Relaxed structures: NiCuC4N4

In NiCuC4N4, a fraction x of the Cu atoms was replaced by Ag. Every composition used one cell of 20 atoms with 2 of these sites, and the atoms and the lattice relaxed.

NiCuC4N4 (Cmcm), spin-polarized, relaxed in r2SCAN+D3(BJ) (our DFT code) (doubtful: two programs disagree under rVV10):
{"group": "Cmcm", "cell": {"a": 9.809, "b": 9.859, "c": 6.041}, "sites": [["C", "4c", 0, 0.2018, 0.25], ["C", "4c", 0, 0.427, 0.75], ["C", "8g", 0.1867, 0.3872, 0.25], ["Cu", "4c", 0, 0.113, 0.75], ["N", "4c", 0, 0.0842, 0.25], ["N", "4c", 0, 0.3095, 0.75], ["N", "8g", 0.1954, 0.1131, 0.75], ["Ni", "4c", 0, 0.3875, 0.25]]}

NiCuC4N4 (Cmcm), spin-polarized, relaxed in rVV10 (our DFT code) (doubtful: two programs disagree under rVV10):
{"group": "Cmcm", "cell": {"a": 9.913, "b": 9.961, "c": 6.175}, "sites": [["C", "4c", 0, 0.2023, 0.25], ["C", "4c", 0, 0.4259, 0.75], ["C", "8g", 0.187, 0.3879, 0.25], ["Cu", "4c", 0, 0.1123, 0.75], ["N", "4c", 0, 0.085, 0.25], ["N", "4c", 0, 0.3087, 0.75], ["N", "8g", 0.1955, 0.1123, 0.75], ["Ni", "4c", 0, 0.3883, 0.25]]}

NiCuC4N4 (Cmcm), spin-polarized, relaxed in BEEF-vdW (VASP) (doubtful: it relaxed to a cell whose proportions differ from the given one's by over 8%):
{"group": "Cmcm", "cell": {"a": 9.959, "b": 9.988, "c": 6.901}, "sites": [["C", "4c", 0, 0.1959, 0.25], ["C", "4c", 0, 0.4323, 0.75], ["C", "8g", 0.1865, 0.3818, 0.25], ["Cu", "4c", 0, 0.1185, 0.75], ["N", "4c", 0, 0.079, 0.25], ["N", "4c", 0, 0.3155, 0.75], ["N", "8g", 0.1964, 0.1184, 0.75], ["Ni", "4c", 0, 0.3818, 0.25]]}

NiCuC4N4 (Cmcm), spin-polarized, relaxed in r2SCAN+rVV10 (our DFT code):
{"group": "Cmcm", "cell": {"a": 9.813, "b": 9.863, "c": 5.981}, "sites": [["C", "4c", 0, 0.2015, 0.25], ["C", "4c", 0, 0.4274, 0.75], ["C", "8g", 0.1867, 0.3868, 0.25], ["Cu", "4c", 0, 0.1134, 0.75], ["N", "4c", 0, 0.0838, 0.25], ["N", "4c", 0, 0.3099, 0.75], ["N", "8g", 0.1954, 0.1134, 0.75], ["Ni", "4c", 0, 0.3872, 0.25]]}

Ni2CuAgC8N8 (Amm2), spin-polarized, unstable to distortion according to a learned potential, relaxed in rVV10 (our DFT code) (doubtful):
{"group": "Amm2", "cell": {"a": 6.203, "b": 10.109, "c": 10.172}, "sites": [["Ag", "2a", 0, 0, 0.8842], ["C", "2a", 0, 0, 0.2053], ["C", "2a", 0, 0, 0.5636], ["C", "2b", 0.5, 0, 0.4298], ["C", "2b", 0.5, 0, 0.8012], ["C", "4d", 0, 0.1803, 0.3843], ["C", "4e", 0.5, 0.1873, 0.6157], ["Cu", "2b", 0.5, 0, 0.1163], ["N", "2a", 0, 0, 0.0909], ["N", "2a", 0, 0, 0.6779], ["N", "2b", 0.5, 0, 0.3147], ["N", "2b", 0.5, 0, 0.9165], ["N", "4d", 0, 0.2049, 0.884], ["N", "4e", 0.5, 0.197, 0.1159], ["Ni", "2a", 0, 0, 0.3845], ["Ni", "2b", 0.5, 0, 0.6155]]}

Ni2CuAgC8N8 (Amm2), spin-polarized, unstable to distortion according to a learned potential, relaxed in r2SCAN+rVV10 (our DFT code):
{"group": "Amm2", "cell": {"a": 6.039, "b": 10.0, "c": 10.061}, "sites": [["Ag", "2a", 0, 0, 0.8843], ["C", "2a", 0, 0, 0.2058], ["C", "2a", 0, 0, 0.5635], ["C", "2b", 0.5, 0, 0.4298], ["C", "2b", 0.5, 0, 0.8009], ["C", "4d", 0, 0.18, 0.3844], ["C", "4e", 0.5, 0.1871, 0.6155], ["Cu", "2b", 0.5, 0, 0.1161], ["N", "2a", 0, 0, 0.0909], ["N", "2a", 0, 0, 0.6783], ["N", "2b", 0.5, 0, 0.3141], ["N", "2b", 0.5, 0, 0.9167], ["N", "4d", 0, 0.2048, 0.8841], ["N", "4e", 0.5, 0.1967, 0.1157], ["Ni", "2a", 0, 0, 0.3847], ["Ni", "2b", 0.5, 0, 0.6153]]}

NiAgC4N4 (Cmcm), spin-polarized, relaxed in rVV10 (our DFT code):
{"group": "Cmcm", "cell": {"a": 10.293, "b": 10.374, "c": 6.203}, "sites": [["Ag", "4c", 0, 0.1191, 0.75], ["C", "4c", 0, 0.2028, 0.25], ["C", "4c", 0, 0.4399, 0.75], ["C", "8g", 0.1803, 0.3813, 0.25], ["N", "4c", 0, 0.0901, 0.25], ["N", "4c", 0, 0.3274, 0.75], ["N", "8g", 0.2065, 0.1188, 0.75], ["Ni", "4c", 0, 0.3814, 0.25]]}

NiAgC4N4 (Cmcm), spin-polarized, relaxed in BEEF-vdW (VASP) (doubtful: it relaxed to a cell whose proportions differ from the given one's by over 8%):
{"group": "Cmcm", "cell": {"a": 10.355, "b": 10.411, "c": 6.89}, "sites": [["Ag", "4c", 0, 0.1217, 0.75], ["C", "4c", 0, 0.2001, 0.25], ["C", "4c", 0, 0.4426, 0.75], ["C", "8g", 0.1798, 0.3787, 0.25], ["N", "4c", 0, 0.0878, 0.25], ["N", "4c", 0, 0.3304, 0.75], ["N", "8g", 0.2076, 0.1214, 0.75], ["Ni", "4c", 0, 0.3788, 0.25]]}

NiAgC4N4 (Cmcm), spin-polarized, relaxed in r2SCAN+rVV10 (our DFT code):
{"group": "Cmcm", "cell": {"a": 10.17, "b": 10.24, "c": 6.075}, "sites": [["Ag", "4c", 0, 0.1175, 0.75], ["C", "4c", 0, 0.2043, 0.25], ["C", "4c", 0, 0.4383, 0.75], ["C", "8g", 0.1802, 0.3829, 0.25], ["N", "4c", 0, 0.0909, 0.25], ["N", "4c", 0, 0.325, 0.75], ["N", "8g", 0.206, 0.1174, 0.75], ["Ni", "4c", 0, 0.383, 0.25]]}
